Relaxed structures: Fd-3m LaRh2(110) on Immm Ti3B4(001)

2 cells of LaRh2(110) on 9 of Ti3B4(001), with [1-12] along [310]; the film is strained by +4.5% and +3.3% in the plane and −3.6% along its normal. The learned potential PET-MAD placed the film on the substrate, for up to three pairs of terminations. DFT then relaxed up to 6 Å on each side of the interface, with the rest of the substrate held and the rest of the film rigid, and the same atoms of each slab alone.

The interface (72 B, 20 La, 40 Rh and 54 Ti atoms), relaxed in r2SCAN+rVV10:
186
Lattice="9.1 3.254 0 0 9.7621 0 0 0 38.4" pbc="T T F"
Ti 3.031 1.63 6.72
Ti 3.031 4.884 6.72
Ti 6.065 4.884 6.72
Ti 9.098 4.884 6.72
Ti 3.031 8.138 6.72
Ti 6.065 8.138 6.72
Ti 9.098 8.138 6.72
Ti 6.065 11.392 6.72
Ti 9.098 11.392 6.72
B 1.514 3.255 7.377
B 4.548 3.255 7.377
B 7.581 3.255 7.377
B 1.514 6.509 7.377
B 4.548 6.509 7.377
B 7.581 6.509 7.377
B 1.514 9.763 7.377
B 4.548 9.763 7.377
B 7.581 9.763 7.377
B 3.031 3.255 8.309
B 6.064 3.255 8.309
B 9.098 3.255 8.309
B 3.031 6.508 8.309
B 6.064 6.508 8.309
B 9.098 6.508 8.309
B 3.031 9.763 8.309
B 6.064 9.763 8.309
B 9.098 9.763 8.309
Ti 1.515 1.627 9.179
Ti 4.548 1.627 9.179
Ti 1.515 4.882 9.179
Ti 4.548 4.882 9.179
Ti 7.582 4.882 9.179
Ti 1.515 8.136 9.179
Ti 4.548 8.136 9.179
Ti 7.582 8.136 9.179
Ti 7.582 11.39 9.179
B 3.032 3.255 10.078
B 6.065 3.255 10.078
B 9.099 3.254 10.078
B 3.032 6.509 10.078
B 6.065 6.509 10.078
B 9.099 6.509 10.078
B 3.032 9.763 10.078
B 6.065 9.763 10.078
B 9.099 9.763 10.078
B 1.515 3.255 10.992
B 4.549 3.255 10.992
B 7.582 3.255 10.992
B 1.515 6.509 10.992
B 4.549 6.509 10.992
B 7.582 6.509 10.992
B 1.515 9.763 10.992
B 4.549 9.763 10.992
B 7.582 9.763 10.992
Ti 0 1.627 11.708
Ti 3.033 1.627 11.708
Ti 0 4.881 11.708
Ti 3.033 4.881 11.708
Ti 6.067 4.881 11.708
Ti 0 8.135 11.708
Ti 3.033 8.135 11.708
Ti 6.067 8.135 11.708
Ti 6.067 11.389 11.708
Ti 1.517 3.254 13.483
Ti 4.55 3.254 13.483
Ti 7.583 3.254 13.483
Ti 1.517 6.508 13.483
Ti 4.55 6.508 13.483
Ti 7.583 6.508 13.483
Ti 1.517 9.762 13.483
Ti 4.55 9.762 13.483
Ti 7.583 9.762 13.483
B 0 1.626 14.209
B 3.034 1.628 14.211
B 0.003 4.882 14.211
B 3.033 4.881 14.218
B 6.064 4.88 14.211
B 0.001 8.133 14.213
B 3.033 8.134 14.211
B 6.067 8.136 14.209
B 6.066 11.391 14.212
B 1.518 1.629 15.128
B 4.545 1.629 15.139
B 1.52 4.884 15.145
B 4.547 4.878 15.145
B 7.58 4.879 15.129
B 1.521 8.133 15.139
B 4.549 8.133 15.129
B 7.587 8.136 15.129
B 7.583 11.389 15.137
Ti 0.011 0.003 16.017
Ti 0 3.251 16.017
Ti 3.026 3.255 16.026
Ti 6.063 3.251 16.026
Ti 0.003 6.511 16.026
Ti 3.04 6.507 16.026
Ti 6.066 6.511 16.017
Ti 3.033 9.762 16.021
Ti 6.056 9.758 16.017
B 1.516 1.631 16.893
B 4.536 1.637 16.902
B 1.521 4.89 16.907
B 4.545 4.872 16.907
B 7.584 4.872 16.886
B 1.531 8.125 16.903
B 4.55 8.13 16.893
B 7.582 8.143 16.887
B 7.583 11.389 16.892
B 3.019 1.634 17.801
B 3.034 4.881 17.824
B 6.073 4.87 17.776
B 9.096 4.883 17.767
B 0.004 8.128 17.77
B 3.048 8.127 17.801
B 6.071 8.132 17.768
B 9.094 8.146 17.776
B 6.063 11.396 17.77
Ti 1.507 3.285 18.533
Ti 4.56 6.476 18.534
Ti 7.583 6.507 18.534
Ti 1.489 9.749 18.529
Ti 4.578 9.774 18.528
Ti 7.57 3.234 18.568
Ti 4.572 3.262 18.641
Ti 1.495 6.499 18.641
Ti 7.597 9.782 18.567
Rh 0.126 4.652 20.021
Rh 5.943 5.106 20.02
Rh 0.145 8.374 19.985
Rh 5.921 11.148 19.985
Rh 3.031 4.877 20.176
La 2.798 1.754 21.254
La 3.265 8.017 21.254
La 8.435 4.889 21.401
La 6.732 8.132 21.398
Rh 5.196 3.24 21.677
Rh 0.881 6.521 21.674
Rh 7.584 11.401 21.941
Rh 0.794 3.967 22.495
Rh 5.301 5.791 22.498
Rh 0.906 9.099 22.512
Rh 5.182 10.419 22.513
Rh 7.598 6.505 23.908
Rh 0.832 1.641 23.963
La 3.625 3.303 23.995
La 2.476 6.442 23.994
Rh 5.259 8.115 23.965
La 8.153 9.72 24.046
Rh 3.047 9.759 23.951
La 7.048 3.287 24.055
Rh 0.775 4.063 25.196
Rh 5.326 5.691 25.196
Rh 0.776 8.945 25.196
Rh 5.325 10.571 25.196
La 2.463 1.579 26.495
Rh 5.327 3.252 26.496
Rh 3.052 4.87 26.496
La 8.188 4.916 26.497
Rh 0.777 6.506 26.496
La 7.013 8.087 26.495
La 3.638 8.17 26.497
Rh 7.602 11.379 26.496
Rh 0.769 4.029 27.84
Rh 5.355 5.713 27.844
Rh 0.805 8.967 27.844
Rh 5.319 10.537 27.84
La 3.683 3.283 28.935
La 8.233 9.791 28.935
La 7.043 3.178 28.965
La 2.493 6.432 28.965
Rh 7.582 6.558 29.148
Rh 3.032 9.812 29.148
Rh 0.781 1.638 29.151
Rh 5.331 8.147 29.151
Rh 0.74 4.031 30.459
Rh 5.349 5.747 30.465
Rh 0.799 9.001 30.465
Rh 5.29 10.539 30.459
Rh 5.209 3.249 31.386
Rh 2.999 5.01 31.402
Rh 0.659 6.503 31.386
Rh 7.549 11.518 31.402
La 7.867 4.924 31.568
La 3.317 8.179 31.568
La 2.537 2.107 31.709
La 7.087 8.616 31.709

The strained slab of Fd-3m LaRh2(110) alone (20 La and 40 Rh atoms), relaxed in r2SCAN+rVV10:
60
Lattice="9.1 3.254 0 0 9.7621 0 0 0 25.6" pbc="T T F"
Rh 0.511 4.172 7.016
Rh 5.574 5.582 7.014
Rh 1.018 8.846 7.017
Rh 5.055 10.672 7.019
La 2.614 1.723 7.802
La 7.996 4.763 7.786
La 3.455 8.024 7.801
La 7.174 8.232 7.8
Rh 3.041 4.88 8.284
Rh 7.592 11.388 8.283
Rh 5.31 3.246 8.37
Rh 0.764 6.505 8.369
Rh 0.769 3.997 9.516
Rh 5.312 5.753 9.518
Rh 0.762 9.009 9.519
Rh 5.321 10.504 9.517
Rh 0.766 1.623 10.723
La 3.594 3.236 10.731
La 7.045 3.256 10.734
La 2.494 6.508 10.736
Rh 7.595 6.5 10.704
Rh 5.316 8.129 10.724
La 8.144 9.746 10.731
Rh 3.045 9.753 10.705
Rh 0.774 4.06 12.067
Rh 5.325 5.688 12.066
Rh 0.775 8.942 12.066
Rh 5.324 10.568 12.067
La 2.461 1.575 13.366
Rh 5.325 3.249 13.366
Rh 3.051 4.867 13.366
La 8.186 4.912 13.368
Rh 0.776 6.503 13.366
La 7.011 8.083 13.366
La 3.636 8.166 13.368
Rh 7.601 11.375 13.366
Rh 0.768 4.025 14.711
Rh 5.354 5.71 14.714
Rh 0.804 8.964 14.714
Rh 5.318 10.534 14.711
La 7.042 3.174 15.835
La 3.682 3.28 15.805
La 2.491 6.428 15.835
La 8.232 9.788 15.805
Rh 0.779 1.635 16.022
Rh 7.581 6.554 16.019
Rh 5.329 8.143 16.022
Rh 3.031 9.808 16.019
Rh 0.738 4.028 17.329
Rh 5.347 5.743 17.336
Rh 0.797 8.997 17.336
Rh 5.288 10.536 17.329
Rh 5.208 3.245 18.257
Rh 2.997 5.006 18.272
Rh 0.658 6.5 18.257
Rh 7.547 11.514 18.272
La 7.865 4.921 18.438
La 3.315 8.175 18.438
La 2.536 2.104 18.58
La 7.086 8.612 18.58

The interface (72 B, 20 La, 40 Rh and 54 Ti atoms), relaxed in r2SCAN+rVV10:
186
Lattice="9.1 3.254 0 0 9.7621 0 0 0 40.32" pbc="T T F"
Ti 3.031 1.63 7.271
Ti 3.031 4.884 7.271
Ti 6.065 4.884 7.271
Ti 9.098 4.884 7.271
Ti 3.031 8.138 7.271
Ti 6.065 8.138 7.271
Ti 9.098 8.138 7.271
Ti 6.065 11.392 7.271
Ti 9.098 11.392 7.271
B 1.514 3.255 7.928
B 4.548 3.255 7.928
B 7.581 3.255 7.928
B 1.514 6.509 7.928
B 4.548 6.509 7.928
B 7.581 6.509 7.928
B 1.514 9.763 7.928
B 4.548 9.763 7.928
B 7.581 9.763 7.928
B 3.031 3.255 8.86
B 6.064 3.255 8.86
B 9.098 3.255 8.86
B 3.031 6.508 8.86
B 6.064 6.508 8.86
B 9.098 6.508 8.86
B 3.031 9.763 8.86
B 6.064 9.763 8.86
B 9.098 9.763 8.86
Ti 1.515 1.627 9.73
Ti 4.548 1.627 9.73
Ti 1.515 4.882 9.73
Ti 4.548 4.882 9.73
Ti 7.582 4.882 9.73
Ti 1.515 8.136 9.73
Ti 4.548 8.136 9.73
Ti 7.582 8.136 9.73
Ti 7.582 11.39 9.73
B 3.032 3.255 10.628
B 6.065 3.255 10.628
B 9.099 3.254 10.628
B 3.032 6.509 10.628
B 6.065 6.509 10.628
B 9.099 6.509 10.628
B 3.032 9.763 10.628
B 6.065 9.763 10.628
B 9.099 9.763 10.628
B 1.515 3.255 11.543
B 4.549 3.255 11.543
B 7.582 3.255 11.543
B 1.515 6.509 11.543
B 4.549 6.509 11.543
B 7.582 6.509 11.543
B 1.515 9.763 11.543
B 4.549 9.763 11.543
B 7.582 9.763 11.543
Ti 0 1.627 12.259
Ti 3.033 1.627 12.259
Ti 0 4.881 12.259
Ti 3.033 4.881 12.259
Ti 6.067 4.881 12.259
Ti 0 8.135 12.259
Ti 3.033 8.135 12.259
Ti 6.067 8.135 12.259
Ti 6.067 11.389 12.259
Ti 1.517 3.254 14.034
Ti 4.55 3.254 14.034
Ti 7.583 3.254 14.034
Ti 1.517 6.508 14.034
Ti 4.55 6.508 14.034
Ti 7.583 6.508 14.034
Ti 1.517 9.762 14.034
Ti 4.55 9.762 14.034
Ti 7.583 9.762 14.034
B 0.002 1.633 14.765
B 3.035 1.629 14.759
B -0.001 4.88 14.764
B 3.035 4.88 14.753
B 6.072 4.886 14.759
B 0 8.134 14.763
B 3.035 8.134 14.763
B 6.067 8.134 14.763
B 6.07 11.388 14.762
B 1.518 1.634 15.683
B 1.519 4.878 15.677
B 4.559 4.883 15.676
B 7.588 4.889 15.69
B 1.518 8.134 15.684
B 4.553 8.135 15.687
B 7.578 8.132 15.691
B 4.556 11.389 15.682
B 7.585 11.385 15.689
Ti 0.005 0.009 16.576
Ti 3.038 3.256 16.564
Ti 6.083 3.259 16.564
Ti 0.001 6.498 16.572
Ti 3.041 6.506 16.569
Ti 6.078 6.515 16.584
Ti 9.097 6.513 16.576
Ti 3.038 9.765 16.572
Ti 6.063 9.75 16.577
B 4.558 1.633 17.432
B 1.516 1.653 17.443
B 1.518 4.875 17.434
B 4.571 4.87 17.426
B 1.522 8.124 17.444
B 7.587 11.38 17.445
B 7.594 4.909 17.468
B 4.554 8.135 17.462
B 7.576 8.128 17.476
B 3.034 1.661 18.313
B 0.004 4.881 18.297
B 3.046 4.856 18.288
B 6.088 4.887 18.348
B 0.018 8.127 18.32
B 3.031 8.129 18.338
B 6.071 11.386 18.34
B 0.008 1.646 18.356
B 6.056 8.133 18.389
Ti 4.546 3.23 19.114
Ti 7.581 3.228 19.062
Ti 1.512 6.448 19.103
Ti 4.508 6.451 19.051
Ti 1.556 9.792 19.072
Ti 4.522 9.836 19.091
Ti 7.587 9.754 19.146
Ti 1.531 3.301 19.176
Ti 7.636 6.546 19.179
Rh 3.223 4.955 20.54
Rh 8.948 11.546 20.541
Rh 3.124 1.565 20.597
Rh 6.155 11.383 20.674
Rh 0.821 4.411 21.353
La 5.559 8.127 21.633
La 0.346 1.366 21.749
Rh 7.951 9.363 21.66
La 5.964 4.555 21.785
La 2.187 7.977 21.861
Rh 7.794 6.876 22.758
Rh 3.46 10.289 22.917
Rh 7.832 11.866 22.879
Rh 3.152 5.416 22.972
La 1.608 3.035 24.233
La 0.45 6.192 24.221
Rh 5.572 6.168 24.208
Rh 1.068 9.48 24.236
La 4.945 2.778 24.278
Rh 7.837 4.54 24.25
Rh 3.415 7.828 24.312
La 6.234 9.505 24.361
Rh 3.359 5.34 25.52
Rh 7.893 7.018 25.45
Rh 7.899 11.874 25.479
Rh 3.3 10.259 25.557
La 0.481 1.269 26.793
Rh 3.345 2.942 26.793
Rh 1.071 4.56 26.793
La 6.206 4.605 26.795
La 5.031 7.777 26.793
La 1.656 7.86 26.795
Rh 7.895 9.45 26.793
Rh 5.621 11.068 26.793
Rh 3.357 5.393 28.066
Rh 7.878 6.998 28.143
Rh 3.328 10.252 28.143
Rh 7.907 11.901 28.066
La 1.613 2.955 29.346
La 6.163 9.463 29.346
La 5.061 2.972 29.398
La 0.511 6.226 29.398
Rh 7.832 4.537 29.459
Rh 5.615 6.117 29.459
Rh 3.282 7.791 29.459
Rh 1.066 9.371 29.459
Rh 3.306 5.343 30.622
Rh 7.856 11.851 30.622
Rh 7.859 6.955 30.753
Rh 3.309 10.209 30.753
Rh 3.277 2.884 31.773
Rh 1.047 4.491 31.794
Rh 7.827 9.393 31.773
Rh 5.597 10.999 31.794
La 0.406 1.113 31.924
La 4.957 7.622 31.924
La 5.758 3.946 32.651
La 1.208 7.2 32.651
Rh 3.381 5.341 33.121
Rh 7.931 11.849 33.121

The strained slab of Fd-3m LaRh2(110) alone (20 La and 40 Rh atoms), relaxed in r2SCAN+rVV10:
60
Lattice="9.1 3.254 0 0 9.7621 0 0 0 26.88" pbc="T T F"
La 5.503 3.431 6.885
Rh 3.698 4.939 7.341
Rh 7.533 11.953 7.32
La 1.503 7.505 8.393
La 0.083 1.355 8.642
La 5.39 7.322 8.631
Rh 1.184 4.676 8.687
Rh 8.055 9.532 8.711
Rh 5.611 10.868 8.844
Rh 3.236 2.789 8.862
Rh 7.994 7.054 9.808
Rh 3.31 10.132 9.813
Rh 3.377 5.436 9.884
Rh 7.996 11.885 9.882
La 5.266 3.176 10.828
Rh 7.995 4.606 11.14
Rh 5.693 6.251 11.142
Rh 3.351 7.792 11.093
Rh 1.114 9.391 11.088
La 1.757 2.912 11.179
La 6.168 9.507 11.168
La 0.52 6.149 11.25
Rh 3.414 5.358 12.421
Rh 3.385 10.246 12.409
Rh 7.908 11.906 12.42
Rh 7.942 6.995 12.455
La 0.545 1.285 13.72
Rh 3.409 2.958 13.721
Rh 1.135 4.576 13.721
La 6.27 4.621 13.722
La 5.095 7.793 13.72
La 1.72 7.875 13.722
Rh 7.96 9.466 13.721
Rh 5.685 11.084 13.721
Rh 3.421 5.409 14.994
Rh 7.971 11.917 14.994
Rh 7.942 7.014 15.07
Rh 3.392 10.268 15.07
La 1.677 2.971 16.273
La 5.125 2.988 16.326
La 0.575 6.242 16.326
La 6.227 9.479 16.273
Rh 7.896 4.553 16.387
Rh 5.68 6.133 16.387
Rh 3.346 7.807 16.387
Rh 1.13 9.387 16.387
Rh 3.37 5.359 17.55
Rh 7.92 11.867 17.55
Rh 7.923 6.971 17.681
Rh 3.373 10.225 17.681
Rh 3.341 2.9 18.701
Rh 1.111 4.507 18.722
Rh 7.891 9.408 18.701
Rh 5.661 11.015 18.722
La 0.471 1.129 18.851
La 5.021 7.637 18.851
La 5.822 3.962 19.579
La 1.272 7.216 19.579
Rh 3.445 5.357 20.049
Rh 7.995 11.865 20.049

The interface (72 B, 20 La, 40 Rh and 54 Ti atoms), relaxed in r2SCAN+rVV10:
186
Lattice="9.1 3.254 0 0 9.7621 0 0 0 40.32" pbc="T T F"
Ti 3.031 1.63 7.382
Ti 3.031 4.884 7.382
Ti 6.065 4.884 7.382
Ti 9.098 4.884 7.382
Ti 3.031 8.138 7.382
Ti 6.065 8.138 7.382
Ti 9.098 8.138 7.382
Ti 6.065 11.392 7.382
Ti 9.098 11.392 7.382
B 1.514 3.255 8.04
B 4.548 3.255 8.04
B 7.581 3.255 8.04
B 1.514 6.509 8.04
B 4.548 6.509 8.04
B 7.581 6.509 8.04
B 1.514 9.763 8.04
B 4.548 9.763 8.04
B 7.581 9.763 8.04
B 3.031 3.255 8.972
B 6.064 3.255 8.972
B 9.098 3.255 8.972
B 3.031 6.508 8.972
B 6.064 6.508 8.972
B 9.098 6.508 8.972
B 3.031 9.763 8.972
B 6.064 9.763 8.972
B 9.098 9.763 8.972
Ti 1.515 1.627 9.842
Ti 4.548 1.627 9.842
Ti 1.515 4.882 9.842
Ti 4.548 4.882 9.842
Ti 7.582 4.882 9.842
Ti 1.515 8.136 9.842
Ti 4.548 8.136 9.842
Ti 7.582 8.136 9.842
Ti 7.582 11.39 9.842
B 3.032 3.255 10.74
B 6.065 3.255 10.74
B 9.099 3.254 10.74
B 3.032 6.509 10.74
B 6.065 6.509 10.74
B 9.099 6.509 10.74
B 3.032 9.763 10.74
B 6.065 9.763 10.74
B 9.099 9.763 10.74
B 1.515 3.255 11.654
B 4.549 3.255 11.654
B 7.582 3.255 11.654
B 1.515 6.509 11.654
B 4.549 6.509 11.654
B 7.582 6.509 11.654
B 1.515 9.763 11.654
B 4.549 9.763 11.654
B 7.582 9.763 11.654
Ti 0 1.627 12.371
Ti 3.033 1.627 12.371
Ti 0 4.881 12.371
Ti 3.033 4.881 12.371
Ti 6.067 4.881 12.371
Ti 0 8.135 12.371
Ti 3.033 8.135 12.371
Ti 6.067 8.135 12.371
Ti 6.067 11.389 12.371
Ti 1.517 3.254 14.145
Ti 4.55 3.254 14.145
Ti 7.583 3.254 14.145
Ti 1.517 6.508 14.145
Ti 4.55 6.508 14.145
Ti 7.583 6.508 14.145
Ti 1.517 9.762 14.145
Ti 4.55 9.762 14.145
Ti 7.583 9.762 14.145
B 0.005 1.626 14.868
B 3.034 1.627 14.879
B 0.004 4.881 14.871
B 3.03 4.881 14.878
B 6.062 4.881 14.864
B 0.002 8.135 14.87
B 3.031 8.137 14.874
B 6.063 8.137 14.868
B 6.061 11.391 14.868
B 1.524 1.625 15.805
B 4.545 1.629 15.805
B 1.519 4.883 15.808
B 4.541 4.882 15.795
B 7.584 4.882 15.777
B 1.519 8.139 15.799
B 4.543 8.136 15.798
B 7.587 8.135 15.782
B 7.578 11.392 15.779
Ti 0.016 3.255 16.678
Ti 3.03 3.256 16.707
Ti 6.057 3.252 16.679
Ti 3.017 6.511 16.693
Ti 6.067 6.508 16.661
Ti 3.035 9.765 16.698
Ti 6.068 9.768 16.681
Ti 9.099 9.764 16.678
Ti 9.095 13.011 16.671
B 7.586 4.883 17.511
B 7.595 8.122 17.534
B 7.574 11.402 17.538
B 1.531 1.608 17.575
B 4.544 1.632 17.587
B 1.519 4.89 17.595
B 4.532 4.893 17.556
B 1.509 8.143 17.568
B 4.539 8.139 17.551
B 6.072 4.907 18.391
B 9.098 4.861 18.406
B 6.079 8.118 18.408
B 9.075 11.396 18.411
B 3.041 1.619 18.503
B 0.004 4.884 18.464
B 3.019 4.904 18.5
B 3.02 8.139 18.476
B 6.071 11.395 18.459
Ti 7.566 9.734 19.119
Ti 1.472 3.2 19.229
Ti 4.614 3.321 19.224
Ti 7.578 3.326 19.169
Ti 4.587 6.534 19.207
Ti 7.58 6.463 19.195
Ti 4.58 9.712 19.219
Ti 1.474 6.597 19.253
Ti 1.454 9.721 19.295
Rh 6.108 4.879 20.652
Rh 9.068 4.895 20.667
Rh 5.979 8.127 20.658
Rh 3.1 8.163 20.801
La 3.171 1.618 21.733
La 3.004 5.121 21.684
La 8.665 8.218 21.727
La 6.754 11.258 21.776
Rh 0.764 7.294 22.392
Rh 0.796 2.671 22.798
Rh 5.153 4.014 22.781
Rh 4.969 9.158 22.77
La 6.811 6.675 24.011
La 7.983 3.561 24.08
Rh 7.486 9.903 24.086
Rh 2.94 3.394 24.235
Rh 0.755 5.083 24.196
La 3.497 6.83 24.241
La 2.139 9.762 24.174
Rh 5.163 11.508 24.17
Rh 0.63 7.599 25.242
Rh 5.239 4.293 25.344
Rh 0.559 2.601 25.358
Rh 5.19 9.079 25.363
La 3.488 1.843 26.664
La 2.313 5.014 26.662
Rh 7.453 5.052 26.663
Rh 5.177 6.687 26.663
Rh 2.903 8.306 26.663
La 8.038 8.351 26.664
Rh 0.627 9.941 26.663
La 6.863 11.522 26.662
Rh 0.626 2.617 27.963
Rh 5.177 4.245 27.962
Rh 0.627 7.499 27.962
Rh 5.176 9.125 27.963
Rh 2.904 3.425 29.333
La 7.997 3.417 29.297
Rh 0.624 5.056 29.337
La 3.447 6.671 29.297
La 6.892 6.699 29.299
Rh 7.454 9.934 29.333
La 2.342 9.953 29.299
Rh 5.174 11.564 29.337
Rh 0.656 2.707 30.558
Rh 5.146 4.152 30.56
Rh 0.596 7.406 30.56
Rh 5.206 9.216 30.558
Rh 7.458 5.047 31.758
Rh 5.175 6.674 31.751
Rh 2.908 8.301 31.758
Rh 0.625 9.928 31.751
La 3.318 1.656 32.274
La 2.46 5.201 32.264
La 7.867 8.164 32.274
La 7.01 11.709 32.264
Rh 0.711 2.538 33.01
Rh 5.127 4.299 33.01
Rh 0.577 7.553 33.01
Rh 5.261 9.046 33.01

The strained slab of Fd-3m LaRh2(110) alone (20 La and 40 Rh atoms), relaxed in r2SCAN+rVV10:
60
Lattice="9.1 3.254 0 0 9.7621 0 0 0 25.6" pbc="T T F"
La 3.269 6.515 6.186
Rh 5.415 6.748 7.319
Rh 2.847 8.632 7.3
La 3.091 2.362 7.357
La 8.564 8.197 7.376
La 6.839 11.561 7.397
Rh 0.534 0.194 7.527
Rh 7.44 5.01 7.508
Rh 5.137 4.274 8.438
Rh 0.636 7.512 8.431
Rh 0.586 2.627 8.535
Rh 5.176 9.148 8.451
La 3.376 6.613 9.734
Rh 7.447 9.968 9.734
Rh 5.156 11.594 9.734
Rh 2.867 3.462 9.812
Rh 0.626 5.068 9.812
La 8.009 3.473 9.945
La 6.835 6.7 9.917
La 2.336 9.939 9.909
Rh 5.153 9.134 11.048
Rh 0.606 2.647 11.127
Rh 5.157 4.251 11.071
Rh 0.609 7.512 11.069
La 3.472 1.861 12.408
La 2.297 5.032 12.406
Rh 7.437 5.069 12.407
Rh 5.161 6.705 12.407
Rh 2.887 8.323 12.407
La 8.022 8.369 12.408
Rh 0.611 9.959 12.407
La 6.847 11.54 12.406
Rh 0.61 2.635 13.707
Rh 5.161 4.263 13.706
Rh 0.611 7.517 13.706
Rh 5.16 9.143 13.707
La 7.981 3.435 15.041
La 3.431 6.689 15.041
La 6.876 6.716 15.043
La 2.326 9.971 15.043
Rh 2.888 3.443 15.077
Rh 0.608 5.074 15.081
Rh 7.438 9.951 15.077
Rh 5.158 11.582 15.081
Rh 0.64 2.725 16.302
Rh 5.13 4.17 16.303
Rh 0.58 7.424 16.303
Rh 5.19 9.233 16.302
Rh 7.442 5.065 17.502
Rh 5.159 6.692 17.495
Rh 2.892 8.319 17.502
Rh 0.609 9.946 17.495
La 3.302 1.674 18.018
La 2.445 5.219 18.008
La 7.852 8.182 18.018
La 6.995 11.727 18.008
Rh 0.695 2.556 18.754
Rh 5.111 4.317 18.754
Rh 0.561 7.571 18.754
Rh 5.245 9.064 18.754
